Relaxed structures: P6422 TaSi2(10-11) on Cmcm ZrSi(010)

3 cells of TaSi2(10-11) on 8 of ZrSi(010), with [01-1-1] along [101]; the film is strained by +4.9% and −2.8% in the plane and +0.2% along its normal. The learned potential PET-MAD placed the film on the substrate, for up to three pairs of terminations. DFT then relaxed up to 6 Å on each side of the interface, with the rest of the substrate held and the rest of the film rigid, and the same atoms of each slab alone.

The interface (120 Si, 36 Ta and 48 Zr atoms), relaxed in r2SCAN+rVV10:
204
Lattice="7.5011 7.5257 0 -7.5011 7.5257 0 0 0 40.96" pbc="T T F"
Si -2.815 3.761 6.542
Si 0.936 3.761 6.542
Si -6.565 7.524 6.542
Si -2.815 7.524 6.542
Si 0.936 7.524 6.542
Si 4.686 7.524 6.542
Si -2.815 11.286 6.542
Si 0.936 11.286 6.542
Zr -0.939 1.88 7.055
Zr -4.69 5.642 7.055
Zr -0.939 5.642 7.055
Zr 2.811 5.642 7.055
Zr -4.69 9.405 7.055
Zr -0.939 9.405 7.055
Zr 2.811 9.405 7.055
Zr -0.94 13.168 7.055
Zr -2.813 3.762 9.24
Zr 0.937 3.762 9.24
Zr -6.564 7.525 9.24
Zr -2.813 7.525 9.24
Zr 0.937 7.525 9.24
Zr 4.688 7.525 9.24
Zr -2.813 11.288 9.24
Zr 0.937 11.288 9.24
Si -0.938 1.882 9.841
Si -4.689 5.645 9.841
Si -0.938 5.645 9.841
Si 2.812 5.645 9.841
Si -4.689 9.408 9.841
Si -0.938 9.408 9.841
Si 2.812 9.408 9.841
Si -0.938 13.171 9.841
Si 0.938 1.881 11.402
Si -2.813 5.644 11.402
Si 0.938 5.644 11.402
Si 4.688 5.644 11.402
Si -2.813 9.407 11.402
Si 0.938 9.407 11.402
Si 4.688 9.407 11.402
Si 0.938 13.17 11.402
Zr -0.938 3.763 12.074
Zr 2.813 3.763 12.074
Zr -4.688 7.526 12.074
Zr -0.938 7.526 12.074
Zr 2.813 7.526 12.074
Zr 6.564 7.526 12.074
Zr -0.938 11.289 12.074
Zr 2.813 11.289 12.074
Zr 0.938 1.881 14.152
Zr -2.813 5.644 14.152
Zr 0.938 5.644 14.152
Zr 4.688 5.644 14.152
Zr -2.813 9.407 14.152
Zr 0.938 9.407 14.152
Zr 4.688 9.407 14.152
Zr 0.938 13.17 14.152
Si -0.938 3.763 14.824
Si 2.813 3.763 14.824
Si -4.688 7.526 14.824
Si -0.938 7.526 14.824
Si 2.813 7.526 14.824
Si 6.564 7.526 14.824
Si -0.938 11.289 14.824
Si 2.813 11.289 14.824
Si -2.804 7.527 16.349
Si 0.929 7.567 16.337
Si -2.798 3.746 16.384
Si 0.94 3.719 16.45
Si -6.554 7.48 16.389
Si 4.675 7.518 16.4
Si -2.844 11.289 16.43
Si 0.951 11.308 16.378
Zr -0.944 1.837 16.993
Zr -0.918 5.635 16.956
Zr 2.775 5.658 16.962
Zr -0.943 9.464 17.044
Zr -4.641 5.618 17.111
Zr -4.685 9.355 17.081
Zr 2.826 9.426 17.086
Zr -0.951 13.153 17.054
Zr -2.565 7.385 19.042
Zr 0.773 7.887 19.002
Zr -6.59 7.36 19.142
Zr 1.054 11.348 19.127
Zr -2.719 3.737 19.154
Zr 4.578 7.375 19.18
Zr -3.11 11.332 19.25
Si 2.362 5.748 19.528
Si -1.032 1.7 19.595
Si -0.665 5.608 19.588
Zr 0.943 3.455 19.684
Si -4.588 9.014 19.834
Si -1.056 12.984 19.81
Si 2.879 9.456 20.041
Si -1.134 9.643 19.984
Si -4.502 5.531 20.148
Si 6.69 7.519 21.241
Si 2 7.535 21.251
Si -3.302 7.646 21.438
Si -1.591 2.927 21.622
Ta -2.015 5.433 21.716
Si 0.566 10.428 21.657
Si -4.446 10.488 21.728
Ta 0.707 12.978 21.746
Ta 3.294 5.428 21.822
Ta -0.718 8.211 22.215
Ta -5.759 8.322 22.274
Ta 4.316 8.294 22.266
Ta 3.175 11.126 22.505
Ta -1.905 11.117 22.738
Si 0.689 6.095 22.776
Ta 0.647 3.581 22.88
Si -4.435 6.131 22.867
Si 5.69 6.117 22.877
Si -0.669 1.443 23.329
Si 1.831 9 23.285
Si -3.174 9.018 23.382
Si -1.979 4.319 24.001
Si -1.997 6.825 23.977
Si 3.024 6.85 24.012
Si 0.468 11.847 24.005
Si 0.516 14.348 24.001
Si 3.013 4.331 24.083
Si -0.709 9.724 24.583
Si 4.285 9.749 24.561
Si 1.822 2.205 24.669
Si -4.329 4.973 25.084
Si 0.685 5.016 25.114
Ta -4.422 7.555 25.147
Ta 0.601 7.572 25.118
Ta 5.594 7.572 25.147
Si -1.814 12.517 25.106
Ta -0.678 2.888 25.733
Ta 1.808 10.396 25.716
Ta -3.167 10.4 25.75
Si 0.657 0.75 26.348
Ta -1.926 5.719 26.314
Ta 3.092 5.731 26.339
Si -1.815 8.275 26.341
Si 3.179 8.289 26.333
Ta 0.589 13.243 26.318
Si -3.19 3.553 26.844
Si 1.811 3.553 26.844
Si -0.689 11.078 26.844
Si -4.487 6.452 27.49
Si 0.514 6.452 27.49
Si 5.515 6.452 27.49
Si -4.489 8.951 27.462
Si 0.512 8.951 27.462
Si 5.513 8.951 27.462
Si -0.687 4.317 28.102
Si -3.188 11.843 28.102
Si 1.813 11.842 28.102
Ta 0.582 2.158 28.638
Si -6.843 7.131 28.609
Si -1.842 7.131 28.609
Si 3.158 7.131 28.609
Ta -1.919 9.684 28.638
Ta 3.082 9.684 28.638
Ta -3.182 5.001 29.223
Ta 1.818 5.001 29.223
Ta -0.682 12.526 29.223
Si -1.835 2.864 29.792
Ta -4.418 7.827 29.801
Ta 0.583 7.827 29.801
Ta 5.584 7.827 29.801
Si -4.335 10.39 29.792
Si 0.665 10.39 29.792
Si -0.68 5.694 30.337
Si 4.32 5.694 30.337
Si 1.82 13.22 30.337
Si 0.491 3.53 30.916
Si -2.009 11.055 30.916
Si 2.992 11.055 30.916
Si 0.522 1.056 30.985
Si -1.978 8.582 30.985
Si 3.022 8.582 30.985
Si -3.16 6.481 31.616
Si 1.84 6.481 31.616
Si -0.66 14.007 31.616
Ta -1.929 4.261 32.046
Ta 3.072 4.261 32.046
Ta 0.572 11.786 32.046
Si -4.395 9.241 32.058
Si 0.606 9.241 32.058
Si 5.606 9.241 32.058
Ta -5.712 7.093 32.733
Ta -0.711 7.093 32.733
Ta 4.29 7.093 32.733
Si -4.305 4.952 33.063
Si 0.696 4.952 33.063
Si -1.804 12.477 33.063
Ta 0.582 2.446 33.263
Ta -1.919 9.972 33.263
Ta 3.082 9.972 33.263
Si -3.409 7.969 33.909
Si 1.591 7.969 33.909
Si 6.592 7.969 33.909
Si -1.966 2.807 34.365
Si -4.466 10.332 34.365
Si 0.535 10.332 34.365
Si -1.091 5.017 34.522
Si 3.91 5.017 34.522
Si 1.41 12.543 34.522

The strained slab of P6422 TaSi2(10-11) alone (72 Si and 36 Ta atoms), relaxed in r2SCAN+rVV10:
108
Lattice="7.5011 7.5257 0 -7.5011 7.5257 0 0 0 26.88" pbc="T T F"
Si -3.142 7.625 6.738
Si 1.859 7.625 6.738
Si 6.86 7.625 6.738
Si -1.96 2.913 7.321
Si -4.46 10.439 7.321
Si 0.54 10.439 7.321
Ta -1.816 5.448 7.377
Ta 3.184 5.448 7.377
Ta 0.684 12.973 7.377
Ta -5.667 8.224 7.95
Ta -0.667 8.224 7.95
Ta 4.334 8.224 7.95
Si -4.273 6.095 8.247
Si 0.728 6.095 8.247
Si 5.729 6.095 8.247
Ta 0.589 3.568 8.439
Ta -1.912 11.094 8.439
Ta 3.089 11.094 8.439
Si -0.644 1.369 8.854
Si -3.144 8.894 8.854
Si 1.856 8.894 8.854
Si -1.962 4.291 9.626
Si 3.039 4.291 9.626
Si -1.995 6.781 9.604
Si 3.006 6.781 9.604
Si 0.539 11.817 9.626
Si 0.505 14.307 9.604
Si 1.817 2.184 10.229
Si -0.684 9.71 10.229
Si 4.317 9.71 10.229
Si -4.294 4.973 10.68
Si 0.706 4.973 10.68
Ta -4.412 7.533 10.719
Ta 0.588 7.533 10.719
Ta 5.589 7.533 10.719
Si -1.794 12.499 10.68
Ta -0.663 2.848 11.348
Ta -3.163 10.374 11.348
Ta 1.837 10.374 11.348
Si 0.684 0.72 11.947
Ta -1.897 5.685 11.934
Ta 3.103 5.684 11.934
Si -1.817 8.245 11.947
Si 3.184 8.245 11.947
Ta 0.603 13.21 11.934
Si -3.177 3.517 12.45
Si 1.823 3.517 12.45
Si -0.677 11.043 12.45
Si -4.474 6.416 13.096
Si 0.527 6.416 13.096
Si 5.527 6.416 13.096
Si -4.476 8.915 13.067
Si 0.524 8.915 13.067
Si 5.525 8.915 13.067
Si -0.675 4.281 13.707
Si -3.175 11.807 13.707
Si 1.826 11.807 13.707
Ta 0.594 2.122 14.243
Si -6.831 7.095 14.215
Si -1.83 7.095 14.215
Si 3.171 7.095 14.215
Ta -1.906 9.648 14.243
Ta 3.094 9.648 14.243
Ta -3.17 4.965 14.829
Ta 1.831 4.965 14.829
Ta -0.67 12.491 14.829
Si -1.823 2.829 15.398
Ta -4.405 7.792 15.407
Ta 0.595 7.792 15.407
Ta 5.596 7.792 15.407
Si -4.323 10.355 15.398
Si 0.678 10.355 15.398
Si -0.668 5.659 15.943
Si 4.333 5.659 15.943
Si 1.832 13.185 15.943
Si 0.504 3.494 16.522
Si -1.997 11.02 16.522
Si 3.004 11.02 16.522
Si 0.534 1.021 16.591
Si -1.966 8.546 16.591
Si 3.035 8.546 16.591
Si -3.148 6.446 17.222
Si 1.853 6.446 17.222
Si -0.648 13.971 17.222
Ta -1.916 4.225 17.652
Ta 3.085 4.225 17.652
Si -4.383 9.206 17.664
Si 0.618 9.206 17.664
Si 5.619 9.206 17.664
Ta 0.584 11.751 17.652
Ta -5.699 7.057 18.338
Ta -0.698 7.057 18.338
Ta 4.303 7.057 18.338
Si -4.292 4.916 18.669
Si 0.709 4.916 18.669
Si -1.792 12.442 18.669
Ta 0.594 2.41 18.868
Ta -1.906 9.936 18.868
Ta 3.095 9.936 18.868
Si -3.397 7.934 19.515
Si 1.604 7.934 19.515
Si 6.605 7.933 19.515
Si -1.953 2.771 19.971
Si -4.453 10.297 19.971
Si 0.547 10.297 19.971
Si -1.078 4.982 20.128
Si 3.922 4.982 20.128
Si 1.422 12.508 20.128

The interface (120 Si, 36 Ta and 48 Zr atoms), relaxed in r2SCAN+rVV10:
204
Lattice="7.5011 7.5257 0 -7.5011 7.5257 0 0 0 40.96" pbc="T T F"
Si -2.815 3.761 6.539
Si 0.936 3.761 6.539
Si -6.565 7.524 6.539
Si -2.815 7.524 6.539
Si 0.936 7.524 6.539
Si 4.686 7.524 6.539
Si -2.815 11.286 6.539
Si 0.936 11.286 6.539
Zr -0.939 1.88 7.051
Zr -4.69 5.642 7.051
Zr -0.939 5.642 7.051
Zr 2.811 5.642 7.051
Zr -4.69 9.405 7.051
Zr -0.939 9.405 7.051
Zr 2.811 9.405 7.051
Zr -0.94 13.168 7.051
Zr -2.813 3.762 9.237
Zr 0.937 3.762 9.237
Zr -6.564 7.525 9.237
Zr -2.813 7.525 9.237
Zr 0.937 7.525 9.237
Zr 4.688 7.525 9.237
Zr -2.813 11.288 9.237
Zr 0.937 11.288 9.237
Si -0.938 1.882 9.838
Si -4.689 5.645 9.838
Si -0.938 5.645 9.838
Si 2.812 5.645 9.838
Si -4.689 9.408 9.838
Si -0.938 9.408 9.838
Si 2.812 9.408 9.838
Si -0.938 13.171 9.838
Si 0.938 1.881 11.399
Si -2.813 5.644 11.399
Si 0.938 5.644 11.399
Si 4.688 5.644 11.399
Si -2.813 9.407 11.399
Si 0.938 9.407 11.399
Si 4.688 9.407 11.399
Si 0.938 13.17 11.399
Zr -0.938 3.763 12.071
Zr 2.813 3.763 12.071
Zr -4.688 7.526 12.071
Zr -0.938 7.526 12.071
Zr 2.813 7.526 12.071
Zr 6.564 7.526 12.071
Zr -0.938 11.289 12.071
Zr 2.813 11.289 12.071
Zr 0.938 1.881 14.149
Zr -2.813 5.644 14.149
Zr 0.938 5.644 14.149
Zr 4.688 5.644 14.149
Zr -2.813 9.407 14.149
Zr 0.938 9.407 14.149
Zr 4.688 9.407 14.149
Zr 0.938 13.17 14.149
Si -0.938 3.763 14.821
Si 2.813 3.763 14.821
Si -4.688 7.526 14.821
Si -0.938 7.526 14.821
Si 2.813 7.526 14.821
Si 6.564 7.526 14.821
Si -0.938 11.289 14.821
Si 2.813 11.289 14.821
Si -2.803 7.528 16.338
Si 0.92 11.288 16.305
Si 0.958 3.731 16.358
Si -2.816 3.757 16.426
Si 0.943 7.524 16.376
Si 4.695 7.543 16.409
Si -6.571 7.561 16.384
Si -2.798 11.291 16.428
Zr -4.7 5.653 16.923
Zr -0.913 5.612 16.965
Zr 2.832 5.646 16.999
Zr 2.799 9.414 17.015
Zr -0.956 1.901 17.109
Zr -4.639 9.405 17.109
Zr -0.937 9.393 17.069
Zr -0.936 13.199 17.085
Zr -2.759 7.358 19.038
Zr 0.871 11.313 18.96
Zr 1.019 3.597 19.078
Zr 0.938 7.499 19.138
Zr 4.609 7.569 19.227
Zr -6.589 7.688 19.163
Zr -2.836 3.798 19.345
Zr -2.709 11.314 19.276
Si -4.979 5.696 19.482
Si -0.841 5.514 19.566
Si 2.885 5.572 19.613
Si 2.704 9.508 19.693
Si -0.909 9.257 19.897
Si -1.046 1.884 19.98
Si -4.466 9.317 20.011
Si -0.904 13.288 19.952
Si 1.075 5.396 21.02
Si -3.654 5.711 21.196
Si -0.447 11.172 21.194
Si 2.435 8.067 21.518
Si -0.071 0.523 21.633
Si -2.678 8.205 21.553
Si 1.899 10.766 21.597
Si -1.202 3.459 21.937
Si -3.945 10.947 21.898
Ta 1.15 13.338 21.851
Ta 3.777 5.941 22.038
Ta -1.298 6.038 22.028
Ta -0.136 8.806 22.532
Ta 4.889 8.836 22.502
Ta -5.18 8.824 22.595
Ta -3.711 4.124 23.126
Ta 1.179 4.121 23.144
Si 6.17 6.688 23.125
Si 1.252 6.709 23.218
Si -3.828 6.742 23.299
Ta -1.545 11.722 23.28
Si -0.113 1.971 23.607
Si -2.669 9.52 23.629
Si 2.431 9.511 23.614
Si -1.367 4.884 24.325
Si 3.529 4.875 24.35
Si -6.432 7.322 24.262
Si -1.413 7.425 24.306
Si 3.64 7.393 24.292
Si 1.029 12.356 24.263
Si -2.588 2.748 24.95
Si -0.139 10.258 24.884
Si 2.378 2.739 24.963
Si -3.737 5.524 25.441
Si 1.237 5.56 25.449
Ta 6.181 8.116 25.447
Ta -3.841 8.111 25.47
Ta 1.198 8.129 25.465
Si -1.235 13.091 25.473
Ta 2.387 10.952 26.038
Ta -0.099 3.426 26.059
Ta -2.608 10.955 26.065
Ta -1.333 6.265 26.63
Ta 3.668 6.265 26.63
Ta 1.167 13.791 26.63
Si 1.244 1.293 26.658
Si -1.257 8.819 26.658
Si 3.744 8.819 26.658
Si -2.607 4.107 27.166
Si 2.393 4.107 27.166
Si -0.107 11.633 27.166
Si -1.406 1.98 27.783
Si -3.904 7.006 27.811
Si 1.097 7.006 27.811
Si 6.097 7.006 27.811
Si -3.906 9.505 27.783
Si 1.094 9.505 27.783
Si -0.105 4.871 28.423
Si -2.605 12.397 28.423
Si 2.396 12.397 28.423
Si -6.261 7.685 28.931
Si -1.26 7.685 28.931
Si 3.741 7.685 28.931
Ta 1.164 2.712 28.959
Ta -1.336 10.238 28.959
Ta 3.664 10.238 28.959
Ta -2.608 5.552 29.532
Ta 2.393 5.552 29.532
Ta -0.108 13.078 29.532
Si -1.262 3.438 30.106
Ta -3.825 8.361 30.107
Ta 1.176 8.361 30.107
Ta 6.177 8.361 30.107
Si -3.762 10.964 30.106
Si 1.239 10.964 30.106
Si -5.137 6.23 30.677
Si -0.137 6.23 30.677
Si 4.864 6.23 30.677
Si 1.093 1.593 31.275
Si -3.9 4.099 31.273
Si 1.1 4.099 31.273
Si -1.408 9.119 31.275
Si 3.593 9.119 31.275
Si -1.4 11.624 31.273
Si -2.618 6.974 31.97
Si 2.383 6.974 31.97
Si -0.118 14.499 31.97
Si -1.191 2.253 32.22
Si -3.691 9.779 32.22
Si 1.309 9.779 32.22
Ta -1.347 4.789 32.442
Ta 3.653 4.789 32.442
Ta 1.153 12.315 32.442
Ta -5.134 7.723 33.007
Ta -0.133 7.723 33.007
Ta 4.868 7.723 33.007
Ta 1.147 2.936 33.559
Si -3.921 5.488 33.571
Si 1.08 5.488 33.571
Ta -1.353 10.461 33.559
Ta 3.647 10.461 33.559
Si -1.421 13.014 33.571
Si -0.126 0.606 34.18
Si -2.627 8.132 34.18
Si 2.374 8.132 34.18
Si -1.392 2.703 34.503
Si -3.892 10.229 34.503
Si 1.108 10.229 34.503

The strained slab of P6422 TaSi2(10-11) alone (72 Si and 36 Ta atoms), relaxed in r2SCAN+rVV10:
108
Lattice="7.5011 7.5257 0 -7.5011 7.5257 0 0 0 26.88" pbc="T T F"
Si -3.814 6.168 6.659
Si 1.188 6.166 6.659
Si -1.313 13.692 6.659
Si -0.054 0.745 7.094
Si -2.554 8.272 7.094
Si 2.447 8.271 7.094
Si -1.398 3.439 7.637
Si -3.898 10.965 7.637
Si 1.103 10.965 7.637
Ta -1.241 5.974 7.654
Ta 3.76 5.974 7.654
Ta 1.259 13.5 7.654
Ta -5.067 8.747 8.227
Ta -0.067 8.747 8.227
Ta 4.934 8.747 8.227
Ta -3.83 4.164 8.752
Ta 1.17 4.164 8.752
Ta -1.33 11.69 8.752
Si -3.619 6.715 8.944
Si 1.382 6.715 8.944
Si 6.383 6.715 8.944
Si -0.048 1.978 9.254
Si -2.549 9.504 9.254
Si 2.452 9.504 9.254
Si -6.375 7.344 9.923
Si -1.374 7.344 9.923
Si 3.627 7.344 9.923
Si -1.365 4.843 9.954
Si 3.636 4.842 9.954
Si 1.136 12.368 9.954
Si -2.606 2.74 10.56
Si 2.394 2.74 10.56
Si -0.106 10.266 10.56
Si -3.737 5.521 11.099
Si 1.264 5.521 11.099
Ta -3.788 8.116 11.107
Ta 1.212 8.116 11.107
Ta 6.213 8.116 11.107
Si -1.237 13.047 11.099
Ta -0.078 3.405 11.699
Ta -2.579 10.93 11.699
Ta 2.422 10.93 11.699
Si 1.272 1.279 12.305
Ta -1.305 6.251 12.277
Ta 3.696 6.251 12.277
Si -1.229 8.804 12.305
Si 3.772 8.804 12.305
Ta 1.196 13.776 12.277
Si -2.579 4.093 12.813
Si 2.422 4.093 12.813
Si -0.079 11.619 12.813
Si -1.378 1.966 13.43
Si -3.878 9.491 13.43
Si 1.123 9.491 13.43
Si -3.876 6.992 13.459
Si 1.125 6.992 13.459
Si 6.126 6.992 13.459
Si -0.077 4.857 14.071
Si -2.577 12.383 14.071
Si 2.424 12.383 14.071
Ta 1.192 2.698 14.607
Si -6.232 7.671 14.578
Si -1.232 7.671 14.578
Si 3.769 7.671 14.578
Ta -1.308 10.224 14.607
Ta 3.693 10.224 14.607
Ta -2.58 5.538 15.179
Ta 2.421 5.538 15.179
Ta -0.079 13.064 15.179
Si -1.233 3.424 15.753
Ta -3.796 8.347 15.755
Ta 1.204 8.347 15.755
Ta 6.205 8.347 15.755
Si -3.734 10.95 15.753
Si 1.267 10.95 15.753
Si -5.109 6.216 16.324
Si -0.108 6.216 16.324
Si 4.892 6.216 16.324
Si 1.121 1.579 16.922
Si -3.872 4.085 16.92
Si 1.129 4.085 16.92
Si -1.379 9.105 16.922
Si 3.621 9.105 16.922
Si -1.372 11.61 16.92
Si -2.59 6.959 17.617
Si 2.411 6.959 17.617
Si -0.089 14.485 17.617
Si -1.163 2.239 17.867
Si -3.663 9.765 17.867
Si 1.338 9.765 17.867
Ta -1.319 4.775 18.09
Ta 3.682 4.775 18.09
Ta 1.181 12.301 18.09
Ta -5.105 7.709 18.654
Ta -0.105 7.709 18.654
Ta 4.896 7.709 18.654
Ta 1.175 2.921 19.206
Si -3.893 5.474 19.218
Si 1.108 5.474 19.218
Ta -1.325 10.447 19.206
Ta 3.676 10.447 19.206
Si -1.392 13 19.218
Si -0.098 0.592 19.827
Si -2.598 8.118 19.827
Si 2.402 8.117 19.827
Si -1.364 2.689 20.151
Si -3.864 10.215 20.151
Si 1.137 10.215 20.151

The interface (120 Si, 36 Ta and 48 Zr atoms), relaxed in r2SCAN+rVV10:
204
Lattice="7.5011 7.5257 0 -7.5011 7.5257 0 0 0 40.96" pbc="T T F"
Si -2.815 3.761 6.559
Si 0.936 3.761 6.559
Si -6.565 7.524 6.559
Si -2.815 7.524 6.559
Si 0.936 7.524 6.559
Si 4.686 7.524 6.559
Si -2.815 11.286 6.559
Si 0.936 11.286 6.559
Zr -0.939 1.88 7.072
Zr -4.69 5.642 7.072
Zr -0.939 5.642 7.072
Zr 2.811 5.642 7.072
Zr -4.69 9.405 7.072
Zr -0.939 9.405 7.072
Zr 2.811 9.405 7.072
Zr -0.94 13.168 7.072
Zr -2.813 3.762 9.257
Zr 0.937 3.762 9.257
Zr -6.564 7.525 9.257
Zr -2.813 7.525 9.257
Zr 0.937 7.525 9.257
Zr 4.688 7.525 9.257
Zr -2.813 11.288 9.257
Zr 0.937 11.288 9.257
Si -0.938 1.882 9.858
Si -4.689 5.645 9.858
Si -0.938 5.645 9.858
Si 2.812 5.645 9.858
Si -4.689 9.408 9.858
Si -0.938 9.408 9.858
Si 2.812 9.408 9.858
Si -0.938 13.171 9.858
Si 0.938 1.881 11.419
Si -2.813 5.644 11.419
Si 0.938 5.644 11.419
Si 4.688 5.644 11.419
Si -2.813 9.407 11.419
Si 0.938 9.407 11.419
Si 4.688 9.407 11.419
Si 0.938 13.17 11.419
Zr -0.938 3.763 12.091
Zr 2.813 3.763 12.091
Zr -4.688 7.526 12.091
Zr -0.938 7.526 12.091
Zr 2.813 7.526 12.091
Zr 6.564 7.526 12.091
Zr -0.938 11.289 12.091
Zr 2.813 11.289 12.091
Zr 0.938 1.881 14.169
Zr -2.813 5.644 14.169
Zr 0.938 5.644 14.169
Zr 4.688 5.644 14.169
Zr -2.813 9.407 14.169
Zr 0.938 9.407 14.169
Zr 4.688 9.407 14.169
Zr 0.938 13.17 14.169
Si -0.938 3.763 14.841
Si 2.813 3.763 14.841
Si -4.688 7.526 14.841
Si -0.938 7.526 14.841
Si 2.813 7.526 14.841
Si 6.564 7.526 14.841
Si -0.938 11.289 14.841
Si 2.813 11.289 14.841
Si -2.826 7.53 16.348
Si -2.842 3.746 16.385
Si -6.581 7.542 16.366
Si 0.936 7.517 16.435
Si 4.691 7.546 16.396
Si -2.802 11.277 16.406
Si 0.931 11.291 16.396
Si 0.929 3.745 16.46
Zr -0.976 5.623 16.945
Zr 2.831 5.633 16.928
Zr -4.722 5.655 17.073
Zr -4.692 9.409 17.078
Zr -0.929 9.395 17.053
Zr 2.783 9.399 17.137
Zr -0.942 13.184 17.112
Zr -0.959 1.903 17.152
Zr -2.853 7.542 19.031
Zr -2.961 3.717 19.125
Zr -6.605 7.553 19.052
Zr 0.88 11.262 19.143
Zr 0.943 7.34 19.247
Zr 4.701 7.751 19.164
Zr -2.742 11.217 19.156
Si 2.993 5.654 19.442
Si -1.058 5.573 19.49
Zr 0.983 3.767 19.606
Si -0.937 9.262 19.741
Si -4.686 5.718 19.894
Si -4.609 9.317 19.851
Si -1.069 13.274 19.991
Si -0.889 1.91 20.218
Si 2.579 9.396 20.157
Si -1.379 7.185 21.224
Si 3.209 7.13 21.266
Si -1.718 4.467 21.378
Si 3.221 4.466 21.361
Si 0.896 12.404 21.403
Si -6.654 7.283 21.581
Si 4.514 9.864 21.651
Si 2.053 2.437 21.942
Si -0.48 10.037 21.888
Si -4.001 5.124 22.221
Si 0.915 5.253 22.189
Ta -4.127 7.712 22.154
Ta 5.826 7.713 22.214
Ta 0.895 7.818 22.378
Si -1.632 12.718 22.395
Ta -0.365 3.032 22.932
Ta 2.033 10.565 22.885
Ta -2.936 10.617 23.003
Ta -1.682 5.911 23.512
Ta 3.36 5.928 23.525
Si -1.609 8.471 23.478
Si 3.445 8.492 23.534
Si -6.529 8.471 23.639
Ta 0.806 13.443 23.651
Si -2.898 3.713 24.011
Si 2.036 3.811 24.051
Si -0.43 11.288 24.066
Si -4.22 6.634 24.619
Si -4.232 9.138 24.642
Si 5.787 9.12 24.613
Si 0.764 6.642 24.668
Si 5.792 6.647 24.663
Si 0.779 9.151 24.66
Si -0.426 4.522 25.288
Si 2.106 12.03 25.317
Si -2.924 12.059 25.321
Ta 0.852 2.357 25.831
Si -1.567 7.324 25.803
Si 3.42 7.329 25.817
Ta -1.66 9.884 25.813
Ta 3.384 9.882 25.816
Si -6.58 7.332 25.878
Ta -2.919 5.2 26.396
Ta 2.078 5.207 26.411
Ta -0.424 12.727 26.43
Si -1.573 3.066 27.025
Ta -4.15 8.038 26.997
Ta 0.851 8.038 26.997
Ta 5.852 8.038 26.997
Si -4.074 10.592 27.025
Si 0.927 10.592 27.025
Si -5.424 5.881 27.533
Si -0.423 5.881 27.533
Si 4.577 5.881 27.533
Si 0.78 1.254 28.178
Si 0.778 3.753 28.15
Si -1.72 8.78 28.178
Si 3.28 8.78 28.178
Si -1.722 11.279 28.15
Si 3.278 11.279 28.15
Si -2.922 6.645 28.79
Si 2.079 6.645 28.79
Si -0.421 14.17 28.79
Si -1.585 1.935 29.277
Ta -1.649 4.482 29.284
Ta 3.352 4.482 29.284
Si -4.086 9.461 29.277
Si 0.915 9.461 29.277
Ta 0.852 12.008 29.284
Ta -5.412 7.329 29.881
Ta -0.411 7.329 29.881
Ta 4.59 7.329 29.881
Ta 0.841 2.636 30.489
Si -4.065 5.187 30.531
Si 0.936 5.187 30.531
Ta -1.659 10.162 30.489
Ta 3.342 10.162 30.489
Si -1.564 12.713 30.531
Si -0.44 0.491 30.991
Si -2.94 8.016 30.991
Si 2.06 8.016 30.991
Si -1.714 3.391 31.602
Si 3.287 3.39 31.602
Si -1.7 5.887 31.6
Si 3.301 5.887 31.6
Si 0.786 10.916 31.602
Si 0.8 13.412 31.6
Si -5.428 8.795 32.349
Si -0.427 8.795 32.349
Si 4.574 8.795 32.349
Ta -4.139 6.605 32.761
Ta 0.862 6.605 32.761
Ta 5.863 6.605 32.761
Si -4.08 4.118 33.183
Si 0.921 4.118 33.183
Si -1.58 11.644 33.183
Ta -0.423 1.953 33.279
Ta -2.923 9.478 33.279
Ta 2.077 9.478 33.279
Ta -1.573 4.748 33.835
Ta 3.427 4.748 33.835
Ta 0.927 12.274 33.835
Si -6.727 7.266 33.91
Si -1.726 7.266 33.91
Si 3.275 7.266 33.91
Si 2.179 2.56 34.489
Si -0.321 10.086 34.489
Si 4.679 10.086 34.489
